Relaxed structures from a DFT study of the aqueous oxidation of the Si-Si bond of Si(SiH3)F2-SiH3 (a cluster model of silicon) by H2SO5; 3 further explicit waters, its parts already together

They can include metastable forms and fragments. Learned potentials proposed many of the starting structures.

The reactants' complex (2 F, 14 H, 8 O, 1 S and 3 Si atoms, singlet), relaxed in B3LYP-D4 in a continuum of water:
28
pbc="F F F"
F -2.542 -1.94 1.592
Si -1.469 -2.22 0.396
F -1.603 -3.844 0.209
Si 0.702 -1.842 1.232
Si -2.326 -1.266 -1.583
O 0.548 2.098 2.443
O -0.454 2.719 1.619
S -1.65 1.632 1.231
O -2.517 2.502 0.471
O -0.975 0.603 0.423
O -2.17 1.117 2.474
O 0.899 1.323 -1.262
O 2.586 1.834 0.64
O 1.657 -0.626 -2.719
H 1.321 -3.157 1.549
H 1.538 -1.161 0.216
H 0.638 -1.032 2.471
H -2.919 -2.345 -2.419
H -1.249 -0.605 -2.356
H -3.386 -0.286 -1.243
H 1.302 1.99 1.802
H 3.144 2.625 0.553
H 0.118 1.036 -0.696
H 1.195 0.521 -1.844
H 3.193 1.103 0.844
H 1.638 1.532 -0.599
H 0.925 -0.919 -3.287
H 1.857 -1.393 -2.157

The products' complex (2 F, 14 H, 8 O, 1 S and 3 Si atoms, singlet), relaxed in B3LYP-D4 in a continuum of water:
28
pbc="F F F"
F -1.509 0.999 0.391
Si -0.465 1.165 1.614
F -0.953 2.575 2.247
Si -0.681 -0.51 3.229
Si 2.557 0.904 0.887
O 0.992 1.489 0.973
O 0.938 -1.794 -1.693
S 0.457 -2.319 -0.401
O 1.08 -3.573 -0.033
O -1.076 -2.715 -0.629
O 0.481 -1.301 0.64
O -0.218 0.254 -2.779
O 0.439 2.489 -1.756
O -2.438 -0.623 -1.687
H 0.648 -1.066 3.564
H -1.265 0.113 4.446
H -1.601 -1.557 2.733
H 2.783 0.302 -0.441
H 3.436 2.085 1.05
H 2.804 -0.058 1.979
H 0.331 -0.495 -2.365
H -3.248 -0.83 -2.181
H -1.158 0.053 -2.482
H 0.071 1.158 -2.362
H 0.669 2.349 -0.818
H 1.232 2.876 -2.162
H -1.607 -1.95 -0.995
H -2.699 -0.022 -0.968

An intermediate (2 F, 14 H, 8 O, 1 S and 3 Si atoms, singlet), relaxed in B3LYP-D4 in a continuum of water:
28
pbc="F F F"
F 1.638 -2.557 -0.836
Si 0.894 -2.106 0.574
F 1.758 -3.307 1.451
Si -1.206 -3.104 0.959
Si 1.865 -0.415 1.915
O 0.103 -0.653 -0.394
O -0.866 -1.148 -1.371
S -2.017 0.001 -1.662
O -2.479 0.446 -0.338
O -1.357 1.057 -2.399
O -2.981 -0.789 -2.389
O -1.239 2.297 0.888
O 0.622 3.17 -0.689
O 1.658 0.919 -1.52
H -1.154 -3.912 2.208
H -1.569 -4.036 -0.145
H -2.307 -2.12 1.112
H 1.422 -0.647 3.318
H 3.349 -0.536 1.887
H 1.509 0.984 1.559
H 0.986 0.203 -1.085
H -1.727 1.535 0.388
H -0.494 2.663 0.288
H -0.818 1.917 1.682
H 1.262 3.756 -0.247
H 0.23 3.702 -1.404
H 1.307 1.834 -1.262
H 1.613 0.843 -2.49
